Relaxed point defects in La2MgTiO6 (P21/c)

Each is one defect in a periodic cell, named by the atoms that it adds and removes. Nearby atoms may have rearranged, and its site needn't be the most stable one. Unless it was free, the lattice is the bulk crystal's, which may come from another functional.

Mg in place of one Ti atom (La16Mg9O48Ti7, charge -2), loosely relaxed in r2SCAN:
80
Lattice="-11.1167 0 -0.0056 -5.5507 5.5883 7.862 5.5507 5.5883 -7.862" pbc="T T T"
O -6.006 5.688 -5.931
La -2.898 5.387 -5.82
La 2.826 5.396 -5.849
O -0.471 5.681 -5.844
O -4.374 3.94 -4.279
O 1.112 4.001 -4.261
O 1.541 6.748 -4.272
O -3.939 6.782 -4.267
Mg 2.762 2.795 -3.923
Mg -5.563 5.587 -3.935
Ti -0.008 5.588 -3.933
O -7.191 4.396 -3.605
O -1.553 4.428 -3.595
O -6.753 7.233 -3.596
O -1.122 7.177 -3.602
La -0.05 3.017 -1.953
La -5.612 3.099 -2.029
O 0.462 5.498 -2.022
La -8.227 5.795 -2.047
La -2.835 5.774 -2.019
La -5.61 8.511 -2.018
La -0.044 8.561 -1.953
O -8.798 2.663 -1.911
O -3.231 2.685 -1.908
O -5.121 5.488 -1.94
O -8.794 8.316 -1.919
O -3.219 8.285 -1.917
O -1.239 1.633 -0.36
O -1.617 9.933 -0.366
O -6.776 1.651 -0.341
O -7.21 4.374 -0.337
O -1.642 4.371 -0.35
O -6.799 7.219 -0.328
O -1.252 7.21 -0.334
O -7.176 9.938 -0.342
Ti -8.338 2.797 -0.003
Ti -2.781 2.793 -0.003
Mg -5.563 5.588 0.011
Mg -0.004 5.596 -0.005
Ti -8.338 8.382 -0.006
Ti -2.781 8.384 -0.002
Mg -5.558 11.17 0.001
O -9.467 1.215 0.322
O -3.92 1.218 0.348
O -9.905 3.937 0.327
O -9.504 6.829 0.333
O -9.875 9.547 0.319
O -4.312 9.554 0.327
O -4.32 3.956 0.356
O -3.943 6.83 0.359
La -5.52 2.577 1.943
O -7.881 2.926 1.902
O -2.33 2.9 1.903
La -8.396 5.39 1.942
O -7.887 8.448 1.907
O -2.346 8.476 1.911
La -11.06 2.49 2.02
La -2.794 5.401 1.967
O -11.539 5.723 2.012
O -6.017 5.703 2.02
La -5.516 8.205 1.95
La -11.076 8.257 2.007
O -9.967 4.022 3.589
O -4.414 4.017 3.571
O -9.539 6.711 3.63
O -4.007 6.743 3.596
Mg -8.324 2.793 3.919
Mg -2.78 2.808 3.923
Ti -11.116 5.588 3.927
Ti -5.555 5.586 3.93
Mg -8.331 8.367 3.935
O -12.688 4.463 4.219
O -7.107 4.434 4.265
O -12.259 7.16 4.264
O -6.699 7.155 4.285
O -10.688 5.457 5.841
O -5.093 5.474 5.84
La -13.827 5.779 5.9
La -8.318 5.776 5.898
Mg -5.549 5.588 7.848

Mg in place of one Ti atom (La16Mg9O48Ti7, charge -1, atomic moments summing to 0.9 μB), relaxed in r2SCAN:
80
Lattice="-11.1167 0 -0.0056 -5.5507 5.5883 7.862 5.5507 5.5883 -7.862" pbc="T T T"
La 2.813 5.407 -5.857
O -5.995 5.676 -5.929
La -2.87 5.381 -5.849
O -0.46 5.68 -5.842
O -4.372 3.952 -4.271
O 1.13 4.012 -4.258
O -3.95 6.78 -4.276
O 1.54 6.753 -4.262
Mg 2.762 2.786 -3.919
Mg -5.563 5.588 -3.936
Ti -0.006 5.588 -3.933
O -7.178 4.397 -3.597
O -1.55 4.423 -3.605
O -6.755 7.223 -3.602
O -1.14 7.165 -3.608
La -5.619 3.06 -2.014
O 0.45 5.498 -2.024
La -8.255 5.797 -2.021
La -2.822 5.768 -2.01
La -5.613 8.519 -2.013
La -0.042 8.559 -1.953
O -8.792 2.661 -1.911
O -3.229 2.698 -1.91
La -0.04 3.006 -1.949
O -5.131 5.5 -1.942
O -8.792 8.317 -1.919
O -3.218 8.279 -1.92
O -1.639 4.368 -0.352
O -1.615 9.936 -0.355
O -6.778 1.646 -0.333
O -1.242 1.627 -0.348
O -7.203 4.368 -0.341
O -6.802 7.218 -0.332
O -1.258 7.207 -0.333
O -7.174 9.936 -0.336
Ti -8.339 2.795 -0.005
Ti -2.781 2.794 -0.002
Mg -5.573 5.59 0.019
Mg -0.004 5.596 -0.007
Ti -8.339 8.382 -0.005
Ti -2.781 8.383 -0.002
Mg -5.558 11.169 0.002
O -9.475 1.22 0.33
O -3.922 1.22 0.348
O -9.902 3.942 0.323
O -4.319 3.961 0.344
O -9.504 6.829 0.326
O -3.946 6.828 0.35
O -9.875 9.548 0.322
O -4.304 9.558 0.328
La -5.524 2.583 1.944
O -7.887 2.927 1.901
O -2.332 2.89 1.906
La -8.394 5.402 1.941
La -5.518 8.205 1.948
O -7.887 8.448 1.908
O -2.345 8.485 1.915
La -11.058 2.529 2.006
La -2.796 5.403 1.967
O -11.536 5.721 2.012
O -6.016 5.705 2.02
La -11.069 8.247 2.001
O -9.97 4.018 3.592
O -4.415 4.019 3.57
O -9.543 6.715 3.633
O -4.006 6.744 3.594
Mg -8.323 2.801 3.914
Mg -2.786 2.816 3.928
Ti -11.115 5.588 3.926
Ti -5.556 5.588 3.929
Mg -8.326 8.361 3.929
O -12.686 4.461 4.219
O -7.107 4.433 4.264
O -12.258 7.16 4.261
O -6.697 7.156 4.287
O -10.692 5.457 5.84
O -5.097 5.471 5.838
La -13.836 5.773 5.907
La -8.315 5.773 5.892
Mg -5.539 5.586 7.839

Ti in place of one O atom (La16Mg8O47Ti9, charge +2, atomic moments summing to 1.7 μB), loosely relaxed in r2SCAN:
80
Lattice="-11.1167 0 -0.0056 -5.5507 5.5883 7.862 5.5507 5.5883 -7.862" pbc="T T T"
Mg -0.008 5.579 -7.826
La 2.717 5.365 -5.907
O -5.989 5.653 -5.851
La -2.738 5.297 -5.84
O -0.392 5.697 -5.787
O -4.363 4.023 -4.255
O 1.151 4.017 -4.309
O -3.958 6.71 -4.24
O 1.589 6.768 -4.177
Ti -5.458 5.546 -4.013
Mg 2.723 2.825 -3.861
Ti 0.024 5.532 -3.874
Mg -2.757 8.35 -3.888
O -7.082 4.43 -3.724
O -6.622 7.298 -3.744
O -1.547 4.373 -3.636
O -1.121 7.067 -3.458
La -7.954 6.152 -2.28
O -5.246 5.521 -2.054
La -0.206 2.794 -2.029
La -2.802 5.754 -1.968
La -5.525 8.663 -1.959
O -3.192 2.676 -1.907
La -5.619 2.974 -1.928
O 0.513 5.236 -1.934
O -3.207 8.291 -1.912
O -8.719 8.422 -1.944
La -0.034 8.61 -1.935
O -8.88 2.744 -1.799
Ti -9.128 4.517 -0.779
O -6.738 1.57 -0.351
O -6.736 7.278 -0.367
O -7.238 4.342 -0.304
O -1.676 4.378 -0.317
O -1.237 7.263 -0.325
O -1.659 9.952 -0.278
O -1.25 1.625 -0.228
O -7.236 9.943 -0.211
Ti -2.812 2.807 0.011
Mg -5.594 5.584 -0.004
Mg -0.202 5.674 0.043
Ti -8.325 8.356 0.004
Ti -2.8 8.373 0
Mg -11.128 11.14 0.034
O -9.341 6.466 0.118
Ti -8.274 2.527 0.25
O -4.385 3.939 0.27
O -3.941 6.796 0.287
O -9.962 9.37 0.312
O -4.349 9.539 0.292
O -9.489 1.101 0.447
O -3.94 1.223 0.354
O -2.412 2.97 1.916
O -7.968 8.333 1.903
O -2.43 8.412 1.925
La -11.15 2.6 1.985
La -5.436 2.582 2.011
O -7.835 2.836 2.033
La -2.866 5.464 1.982
O -11.574 5.739 2.012
O -5.943 5.68 2.019
La -11.192 8.233 2.034
La -5.516 8.179 1.951
La -8.325 5.451 2.13
O -9.973 4.041 3.608
O -4.409 4.051 3.63
O -9.652 6.794 3.643
O -4.066 6.787 3.688
Mg -2.779 2.925 3.888
Ti -11.146 5.613 3.934
Ti -5.567 5.572 3.948
Mg -8.373 8.336 3.939
O -12.689 4.49 4.226
O -6.829 7.056 4.198
O -7.085 4.382 4.304
O -12.323 7.178 4.307
O -10.714 5.486 5.861
O -5.156 5.547 5.885
La -8.337 5.739 5.942
La -13.866 5.766 5.899

Ti in place of one O atom (La16Mg8O47Ti9, charge +4), relaxed in r2SCAN:
80
Lattice="-11.1167 0 -0.0056 -5.5507 5.5883 7.862 5.5507 5.5883 -7.862" pbc="T T T"
Mg 0.018 5.583 -7.83
La 2.745 5.36 -5.921
O -5.946 5.663 -5.856
La -2.741 5.274 -5.784
O -0.39 5.7 -5.787
O 1.149 4.013 -4.303
O -4.357 4.022 -4.237
O -3.95 6.712 -4.217
O 1.588 6.763 -4.168
Ti -5.448 5.544 -4.024
Mg 2.73 2.84 -3.878
Ti 0.031 5.528 -3.914
Mg -2.741 8.347 -3.896
O -7.089 4.437 -3.757
O -6.606 7.318 -3.781
O -1.54 4.368 -3.639
O -1.114 7.049 -3.452
La -7.913 6.178 -2.33
La -0.278 2.757 -2.09
O -5.297 5.505 -2.058
La -5.527 2.949 -1.987
La -2.813 5.77 -1.968
La -5.484 8.667 -1.972
O -3.126 2.638 -1.922
O 0.521 5.164 -1.889
O -3.178 8.329 -1.922
O -8.729 8.39 -1.926
La -0.047 8.611 -1.939
O -8.955 2.856 -1.679
Ti -9.199 4.556 -0.749
O -6.771 7.269 -0.377
O -6.714 1.595 -0.339
O -1.686 4.384 -0.307
O -1.235 7.283 -0.331
O -1.215 1.655 -0.192
O -7.398 4.387 -0.243
O -7.231 9.978 -0.222
O -1.659 9.962 -0.243
Ti -2.802 2.804 0.012
Mg -5.609 5.575 -0.017
Ti -8.262 8.45 -0.027
Ti -2.804 8.375 0.001
Mg -11.116 11.144 0.034
Mg -0.27 5.694 0.067
O -4.418 3.908 0.207
O -9.414 6.247 0.189
O -3.947 6.792 0.238
O -3.924 1.215 0.348
Ti -8.209 2.442 0.267
O -9.953 9.361 0.301
O -4.354 9.536 0.279
O -9.443 1.107 0.429
O -2.452 2.986 1.919
La -5.494 8.175 1.945
O -7.965 8.333 1.884
O -2.454 8.383 1.923
La -11.182 2.606 2.007
La -5.377 2.597 2.026
O -7.823 2.82 2.008
La -2.901 5.484 1.973
O -11.635 5.74 2.029
O -5.872 5.656 2.01
La -11.195 8.239 2.011
La -8.254 5.51 2.203
O -9.954 4.069 3.59
O -9.697 6.833 3.628
O -4.383 4.063 3.675
O -4.07 6.811 3.75
Mg -2.771 2.934 3.893
Ti -11.152 5.614 3.924
Mg -8.377 8.328 3.917
Ti -5.55 5.561 3.957
O -6.859 7.026 4.121
O -7.068 4.37 4.275
O -12.672 4.471 4.255
O -12.364 7.174 4.36
La -13.883 5.763 5.833
O -10.704 5.497 5.861
O -5.189 5.58 5.89
La -8.338 5.695 5.959

Ti in place of one O atom (La16Mg8O47Ti9, charge +6), loosely relaxed in r2SCAN:
80
Lattice="-11.1167 0 -0.0056 -5.5507 5.5883 7.862 5.5507 5.5883 -7.862" pbc="T T T"
O -6.312 5.821 -6.064
Ti -4.677 5.203 -5.984
La -2.094 5.731 -5.972
La 2.488 5.446 -5.878
O 0.051 5.723 -5.906
O -4.686 4.048 -4.521
O -4.164 6.542 -4.535
O 1.144 4.001 -4.167
Mg -2.866 2.885 -4.055
O 1.583 6.76 -3.994
Mg -2.815 8.348 -3.947
Mg -8.354 8.371 -3.909
O -1.524 4.45 -3.779
Ti 0.089 5.603 -3.834
O -1.197 7.083 -3.822
Ti -5.767 5.654 -3.628
O -7.165 4.438 -3.478
O -6.748 7.185 -3.508
O -3.293 2.897 -2.064
La -0.056 2.974 -2.068
La -0.018 8.449 -2.106
La -5.671 2.841 -1.956
O -5.115 5.529 -1.963
O 0.29 5.55 -1.978
La -2.688 5.619 -2.01
O -8.801 2.488 -1.884
O -3.152 8.16 -1.919
La -5.565 8.625 -1.917
La -8.423 5.8 -1.846
O -8.796 8.448 -1.847
O -1.367 1.569 -0.604
O -7.187 4.262 -0.356
Mg -0.054 0.237 -0.315
O -1.605 4.308 -0.35
O -6.856 7.222 -0.251
O -1.245 7.279 -0.266
O -7.142 9.963 -0.279
O -6.853 1.523 -0.199
Ti -2.828 2.796 -0.079
Ti -8.362 2.788 -0.032
Mg -0.035 5.527 -0.012
Mg -5.61 5.555 0.006
Ti -2.938 8.175 0.027
Ti -8.303 8.382 0.042
O -3.955 1.288 0.078
O -4.186 9.611 0.131
O -9.887 3.921 0.208
O -4.309 4.01 0.273
O -9.513 6.83 0.307
O -4.044 6.811 0.409
O -10.247 9.633 0.407
O -9.588 1.064 0.545
O -2.378 8.635 1.824
La -5.511 2.792 1.895
O -2.442 2.783 1.858
O -7.961 2.858 1.897
La -11.234 7.865 1.906
O -7.988 8.701 1.875
La -11.154 2.77 1.96
La -8.392 5.34 1.974
La -2.87 5.293 2.008
O -11.531 5.455 1.971
O -6.023 5.582 1.982
La -5.581 8.164 2.039
O -4.4 4.012 3.58
O -9.595 6.725 3.59
O -4.084 6.751 3.56
O -9.993 3.956 3.692
Ti -11.171 5.521 3.916
Ti -5.606 5.56 3.88
Mg -2.8 8.359 3.929
O -12.322 7.101 4.112
O -6.769 7.158 4.128
O -12.684 4.37 4.184
O -7.141 4.399 4.209
La -8.408 5.921 5.656
O -5.197 5.354 5.779
La -13.877 5.648 5.848
O -10.789 5.56 5.782
Mg -11.005 5.608 7.737

Ti in place of one O atom (La16Mg8O47Ti9, charge +3, atomic moments summing to 0.9 μB), loosely relaxed in r2SCAN:
80
Lattice="-11.1167 0 -0.0056 -5.5507 5.5883 7.862 5.5507 5.5883 -7.862" pbc="T T T"
Mg -5.562 5.558 -7.826
Mg 0.009 5.588 -7.834
La 2.734 5.362 -5.912
O -5.963 5.656 -5.853
La -2.734 5.301 -5.803
O -0.393 5.706 -5.797
O 1.148 4.013 -4.326
O -4.362 4.027 -4.244
O -3.956 6.716 -4.223
O 1.591 6.763 -4.176
Ti -5.456 5.548 -4.019
Mg 2.722 2.837 -3.872
Ti 0.037 5.531 -3.887
Mg -2.748 8.352 -3.891
O -6.617 7.304 -3.761
O -7.091 4.434 -3.74
O -1.549 4.368 -3.649
O -1.118 7.057 -3.461
La -7.925 6.152 -2.293
La -0.276 2.79 -2.071
O -5.273 5.515 -2.056
La -5.562 2.962 -1.957
La -2.812 5.769 -1.971
La -5.498 8.663 -1.975
O -3.146 2.649 -1.916
O 0.515 5.186 -1.944
O -3.183 8.319 -1.918
O -8.733 8.379 -1.926
La -0.043 8.611 -1.935
O -8.958 2.823 -1.736
Ti -9.186 4.514 -0.735
O -6.714 1.591 -0.377
O -6.756 7.276 -0.373
O -7.31 4.375 -0.261
O -1.694 4.386 -0.323
O -1.23 7.27 -0.329
O -1.656 9.958 -0.253
O -1.225 1.648 -0.201
O -7.233 9.964 -0.224
Ti -2.806 2.805 0.017
Mg -5.605 5.577 -0.011
Ti -8.277 8.428 -0.019
Ti -2.799 8.373 0.003
Mg -0.24 5.671 0.058
O -4.403 3.919 0.235
O -9.378 6.287 0.162
O -3.926 1.217 0.35
Ti -8.227 2.497 0.261
O -3.943 6.794 0.253
O -9.96 9.353 0.299
O -4.351 9.535 0.283
O -9.451 1.097 0.441
O -2.432 2.986 1.92
La -5.505 8.179 1.947
O -7.97 8.331 1.887
O -2.443 8.389 1.923
La -11.163 2.597 1.994
La -5.403 2.586 2.02
O -7.833 2.842 2.029
La -2.897 5.474 1.978
O -11.627 5.74 2.025
O -5.887 5.669 2.017
La -11.192 8.236 2.021
La -8.264 5.491 2.188
O -9.964 4.062 3.597
O -9.688 6.822 3.625
O -4.395 4.053 3.661
O -4.065 6.8 3.731
Mg -2.772 2.924 3.896
Ti -11.155 5.612 3.926
Mg -8.382 8.334 3.921
Ti -5.55 5.566 3.963
O -6.853 7.034 4.143
O -7.073 4.376 4.291
O -12.681 4.476 4.259
O -12.354 7.178 4.347
O -10.698 5.488 5.857
O -5.176 5.566 5.891
La -13.872 5.788 5.861
La -8.336 5.712 5.958

Ti in place of one O atom (La16Mg8O47Ti9, charge +1, atomic moments summing to 0.8 μB), loosely relaxed in r2SCAN:
80
Lattice="-11.1167 0 -0.0056 -5.5507 5.5883 7.862 5.5507 5.5883 -7.862" pbc="T T T"
Mg -0.013 5.571 -7.829
La 2.703 5.363 -5.907
La -2.743 5.307 -5.846
O -6.017 5.642 -5.843
O -0.394 5.69 -5.796
O 1.159 4.019 -4.313
O -4.382 4.023 -4.247
O -3.976 6.708 -4.234
O 1.585 6.796 -4.208
Ti -5.493 5.551 -3.988
Mg 2.726 2.821 -3.859
Ti 0.021 5.536 -3.853
Mg -2.764 8.347 -3.88
O -7.101 4.438 -3.699
O -6.638 7.293 -3.728
O -1.559 4.368 -3.635
O -1.127 7.067 -3.444
La -8.078 6.171 -2.284
La -0.181 2.823 -2.015
O 0.553 5.238 -1.952
O -5.23 5.519 -2.043
La -2.809 5.742 -1.976
O -8.731 8.472 -1.965
La -5.547 8.643 -1.958
O -3.206 2.683 -1.904
La -5.641 2.977 -1.912
O -3.216 8.283 -1.908
La -0.043 8.629 -1.937
O -8.847 2.703 -1.807
Ti -9.046 4.48 -0.761
O -6.729 1.553 -0.363
O -6.729 7.283 -0.366
O -7.178 4.312 -0.265
O -1.666 4.378 -0.338
O -1.227 7.252 -0.324
O -1.66 9.949 -0.292
O -1.255 1.622 -0.242
O -7.227 9.938 -0.216
Ti -2.809 2.811 0.01
Mg -5.594 5.593 -0.004
Mg -0.163 5.653 0.027
Ti -8.341 8.332 0.016
Ti -2.797 8.365 -0.005
Mg -11.137 11.138 0.037
O -9.305 6.483 0.082
O -3.937 1.224 0.346
Ti -8.293 2.521 0.253
O -4.364 3.954 0.286
O -3.937 6.797 0.292
O -9.974 9.368 0.314
O -4.341 9.537 0.297
O -9.522 1.09 0.467
O -2.39 2.979 1.907
O -7.966 8.341 1.916
O -2.419 8.415 1.923
La -11.135 2.584 1.983
La -5.461 2.576 1.997
La -2.853 5.468 1.977
O -5.955 5.704 2.021
O -11.553 5.751 2.002
La -11.189 8.239 2.044
La -5.531 8.194 1.953
O -7.834 2.829 2.06
La -8.333 5.429 2.122
O -9.976 4.035 3.604
O -4.417 4.06 3.604
O -9.636 6.784 3.651
O -4.062 6.789 3.674
Mg -2.78 2.938 3.872
Ti -11.139 5.611 3.932
Ti -5.565 5.585 3.942
Mg -8.375 8.341 3.944
O -12.692 4.501 4.205
O -6.819 7.069 4.221
O -7.089 4.389 4.311
O -12.309 7.183 4.293
O -10.711 5.471 5.856
O -5.148 5.541 5.883
La -13.856 5.757 5.913
La -8.338 5.753 5.936

Ti in place of one O atom (La16Mg8O47Ti9, charge +5, atomic moments summing to 0.9 μB), loosely relaxed in r2SCAN:
80
Lattice="-11.1167 0 -0.0056 -5.5507 5.5883 7.862 5.5507 5.5883 -7.862" pbc="T T T"
O -6.127 5.623 -5.991
La -2.112 6.052 -5.975
Ti -4.394 4.743 -5.887
La 2.583 5.48 -5.864
O 0.092 5.645 -5.895
O -4.079 6.39 -4.503
O -4.751 3.866 -4.242
O 1.131 3.977 -4.158
Mg -2.89 2.881 -4.029
O 1.605 6.762 -4.021
Ti 0.094 5.588 -3.872
Mg -8.339 8.385 -3.925
O -1.184 7.114 -3.814
O -1.512 4.441 -3.743
Ti -5.765 5.642 -3.742
O -6.706 7.221 -3.627
O -7.239 4.487 -3.538
La -0.077 2.96 -2.061
La -2.743 5.631 -2.068
La -0.011 8.477 -2.09
O -3.244 2.821 -2.041
La -5.665 2.891 -2.008
O 0.336 5.549 -1.994
O -5.196 5.595 -1.993
O -8.779 2.559 -1.926
La -8.411 5.818 -1.866
O -3.193 8.159 -1.924
O -8.753 8.4 -1.863
La -5.622 8.6 -1.908
O -1.315 1.562 -0.485
O -7.201 4.307 -0.375
O -1.616 4.314 -0.404
O -1.279 7.259 -0.284
O -7.156 9.97 -0.3
Mg 0.004 0.175 -0.179
O -6.808 1.587 -0.223
Ti -8.382 2.821 -0.092
Ti -2.798 2.795 -0.076
O -6.895 7.277 -0.094
Mg -0.045 5.516 -0.029
Mg -5.631 5.578 0.005
Ti -2.969 8.16 0.019
Ti -8.396 8.454 0.022
O -3.92 1.273 0.111
O -4.198 9.596 0.134
O -9.905 3.912 0.212
O -4.303 4.017 0.239
O -10.274 9.525 0.209
O -9.525 6.831 0.328
O -9.498 1.114 0.418
O -4.083 6.815 0.421
O -2.422 8.597 1.825
La -11.104 2.593 1.938
La -5.451 2.822 1.89
O -2.432 2.811 1.865
O -7.953 2.912 1.902
La -8.394 5.343 1.949
La -11.31 7.844 1.91
O -8.332 9.025 1.889
La -2.861 5.311 2.01
O -11.558 5.467 1.968
O -6.009 5.497 1.99
La -5.602 8.281 2.029
O -4.101 6.772 3.538
O -4.398 4.023 3.625
O -9.584 6.674 3.591
O -10.033 3.898 3.663
Ti -11.164 5.484 3.916
Ti -5.606 5.593 3.878
Mg -2.809 8.37 3.91
Mg -8.347 2.823 3.956
O -6.79 7.194 4.028
O -12.329 7.093 4.124
O -12.707 4.394 4.226
O -7.149 4.424 4.263
La -8.4 5.928 5.694
O -10.754 5.518 5.783
O -5.236 5.473 5.792
La -13.893 5.699 5.866
Mg -10.999 5.607 7.755

Ti in place of one La atom (La15Mg8O48Ti9, charge +1), loosely relaxed in r2SCAN:
80
Lattice="-11.1167 0 -0.0056 -5.5507 5.5883 7.862 5.5507 5.5883 -7.862" pbc="T T T"
La -2.87 5.363 -5.949
La 2.754 5.409 -5.929
O -0.515 5.689 -5.856
O -5.95 5.565 -5.845
O 1.118 4.018 -4.354
O 1.484 6.773 -4.392
O -3.933 6.696 -4.266
O -4.532 3.991 -4.165
Ti 0.019 5.566 -4.036
Mg -2.806 2.788 -3.916
Mg 2.737 2.849 -3.916
Ti -5.532 5.713 -3.917
Mg -8.312 8.292 -3.935
Mg -2.761 8.366 -3.926
O -6.522 7.329 -3.848
O -1.488 4.403 -3.528
O -1.118 7.094 -3.482
O -7.458 4.79 -3.37
La -0.084 2.916 -1.986
La -5.583 3.041 -1.995
O 0.889 5.381 -1.994
Ti -8.393 5.643 -1.959
O -5.158 5.623 -2.032
La -2.744 5.788 -1.957
La 0.028 8.543 -1.954
La -5.641 8.577 -1.954
O -3.21 2.648 -1.932
O -8.821 2.656 -1.914
O -8.498 7.596 -1.934
O -3.243 8.288 -1.907
O -7.483 4.702 -0.587
O -1.572 4.329 -0.39
O -1.197 7.189 -0.37
O -7.244 9.945 -0.418
O -1.596 9.911 -0.363
O -1.262 1.603 -0.272
O -6.784 1.75 -0.331
O -6.615 7.354 -0.061
Mg -5.587 0.019 -0.02
Ti -8.421 2.793 -0.006
Ti -2.805 2.786 -0.039
Mg -11.065 5.569 0.002
Mg -5.581 5.631 -0.03
Ti -2.778 8.388 -0.011
Mg -0.008 11.151 -0.016
Ti -8.277 8.266 0.05
O -9.846 9.494 0.14
O -4.392 3.954 0.182
O -3.955 1.232 0.326
O -9.5 1.255 0.332
O -4.306 9.557 0.32
O -9.904 3.938 0.397
O -9.5 6.831 0.448
O -3.875 6.799 0.353
La -11.157 2.643 1.943
O -7.84 2.962 1.872
O -2.442 2.956 1.885
La -11.065 8.196 1.94
O -7.964 8.544 1.936
O -2.312 8.527 1.934
La -5.463 2.658 1.957
La -8.36 5.385 2.007
La -2.811 5.407 1.998
O -5.928 5.506 2.013
O -11.576 5.679 2.021
La -5.509 8.142 1.966
O -9.95 4.042 3.593
O -9.585 6.746 3.61
O -4.021 6.751 3.603
O -4.368 3.97 3.784
Ti -11.116 5.592 3.929
Ti -5.557 5.55 3.956
O -6.735 7.11 4.189
O -12.692 4.441 4.269
O -7.083 4.379 4.294
O -12.267 7.236 4.256
O -10.708 5.496 5.843
La -13.853 5.835 5.846
O -5.14 5.565 5.853
La -8.325 5.725 5.898

Ti in place of one Mg atom (La16Mg7O48Ti9, charge +2), loosely relaxed in r2SCAN:
80
Lattice="-11.1167 0 -0.0056 -5.5507 5.5883 7.862 5.5507 5.5883 -7.862" pbc="T T T"
La -2.79 5.414 -5.872
La 2.707 5.405 -5.874
O -5.974 5.674 -5.936
O -0.42 5.678 -5.851
O -4.409 4.031 -4.267
O -4.03 6.757 -4.26
O 1.153 4.021 -4.249
O 1.539 6.757 -4.234
Mg -8.34 2.794 -3.936
Mg -2.78 2.794 -3.933
Ti -5.539 5.589 -3.884
Ti -0.001 5.583 -3.935
Mg -2.782 8.381 -3.933
O -7.101 4.435 -3.642
O -1.544 4.417 -3.626
O -6.705 7.149 -3.637
O -1.172 7.141 -3.618
La -5.587 2.947 -1.985
La -0.035 2.986 -1.968
O -5.123 5.495 -2.022
O 0.417 5.506 -2.018
La -8.322 5.771 -2.009
La -2.712 5.762 -1.976
La -0.028 8.509 -1.994
La -5.581 8.585 -1.982
O -8.771 2.695 -1.915
O -3.193 2.678 -1.907
O -8.761 8.28 -1.913
O -3.189 8.309 -1.9
O -1.196 1.548 -0.304
O -6.821 1.613 -0.325
O -1.602 4.323 -0.339
O -7.171 4.351 -0.341
O -6.796 7.213 -0.317
O -1.246 7.212 -0.315
O -7.18 9.935 -0.332
O -1.541 9.988 -0.305
Ti -11.113 0.001 -0.003
Mg -5.557 0 -0.002
Ti -8.302 2.846 -0.026
Ti -2.82 2.82 0.01
Mg -11.115 5.588 -0.005
Mg -5.556 5.588 -0.002
Ti -2.81 8.331 0.023
Ti -8.292 8.358 -0.014
O -9.573 1.186 0.3
O -3.932 1.241 0.328
O -9.866 3.965 0.309
O -4.318 3.961 0.311
O -3.942 6.825 0.337
O -9.51 6.852 0.333
O -9.921 9.621 0.299
O -4.29 9.565 0.32
O -7.925 2.866 1.897
O -2.35 2.893 1.909
O -7.921 8.498 1.903
O -2.343 8.479 1.911
La -5.53 2.591 1.981
La -11.084 2.669 1.982
La -8.4 5.415 1.975
La -2.79 5.403 1.997
O -11.53 5.668 2.014
O -5.989 5.68 2.018
La -11.08 8.187 1.969
La -5.525 8.229 1.978
O -9.943 4.033 3.615
O -4.404 4.029 3.631
O -4.012 6.738 3.639
O -9.569 6.76 3.619
Mg -13.89 2.794 3.926
Ti -11.111 5.594 3.929
Ti -5.575 5.583 3.883
O -12.65 4.419 4.231
O -12.27 7.152 4.245
O -7.086 4.417 4.254
O -6.702 7.144 4.261
O -10.695 5.499 5.846
O -5.141 5.498 5.931
La -13.824 5.77 5.879
La -8.326 5.766 5.859

Ti in place of one Mg atom (La16Mg7O48Ti9, charge +1, atomic moments summing to 0.9 μB), loosely relaxed in r2SCAN:
80
Lattice="-11.1167 0 -0.0056 -5.5507 5.5883 7.862 5.5507 5.5883 -7.862" pbc="T T T"
Ti -5.564 5.587 -7.867
La -2.786 5.41 -5.868
La 2.712 5.393 -5.879
O -5.977 5.663 -5.89
O -0.421 5.694 -5.847
O -4.407 4.019 -4.259
O 1.147 4.019 -4.258
O -4.008 6.748 -4.243
O 1.541 6.754 -4.241
Mg -8.34 2.794 -3.936
Mg -2.781 2.794 -3.933
Ti -5.551 5.588 -3.917
Ti 0.001 5.59 -3.927
Mg -2.782 8.382 -3.933
O -7.111 4.43 -3.623
O -1.55 4.43 -3.62
O -6.708 7.156 -3.626
O -1.157 7.153 -3.604
La -5.583 2.972 -1.979
La -0.036 2.989 -1.974
O -5.126 5.494 -2.018
O 0.432 5.499 -2.017
La -8.306 5.779 -1.996
La -2.73 5.774 -1.972
La -5.59 8.568 -1.97
La -0.031 8.555 -1.97
O -8.771 2.698 -1.918
O -3.201 2.677 -1.916
O -8.765 8.275 -1.919
O -3.201 8.311 -1.908
O -6.799 1.624 -0.333
O -1.211 1.573 -0.308
O -1.606 4.329 -0.346
O -7.177 4.353 -0.335
O -6.797 7.215 -0.316
O -1.24 7.215 -0.322
O -7.186 9.945 -0.333
O -1.593 9.986 -0.303
Mg -5.557 0 -0.003
Ti -8.315 2.821 -0.016
Ti -2.803 2.805 0.003
Mg -11.115 5.588 -0.005
Mg -5.556 5.588 -0.002
Ti -8.31 8.371 -0.008
Ti -2.799 8.355 0.013
O -9.52 1.189 0.298
O -3.928 1.231 0.328
O -9.873 3.963 0.317
O -4.318 3.958 0.312
O -9.508 6.847 0.342
O -3.936 6.822 0.331
O -9.904 9.6 0.304
O -4.314 9.554 0.328
O -7.912 2.865 1.904
O -2.348 2.901 1.914
O -7.913 8.499 1.912
O -2.342 8.477 1.914
La -11.081 2.62 1.962
La -5.523 2.606 1.97
La -8.383 5.401 1.97
La -2.807 5.398 1.988
O -11.545 5.676 2.013
O -5.987 5.681 2.013
La -11.08 8.184 1.973
La -5.529 8.203 1.971
O -9.958 4.02 3.6
O -4.403 4.02 3.621
O -9.562 6.746 3.615
O -4.002 6.745 3.618
Mg -13.89 2.793 3.926
Ti -11.112 5.586 3.922
Ti -5.562 5.585 3.913
O -12.653 4.421 4.236
O -7.106 4.426 4.239
O -12.261 7.155 4.253
O -6.705 7.156 4.253
O -10.691 5.481 5.842
O -5.137 5.511 5.886
La -13.825 5.782 5.877
La -8.325 5.768 5.859
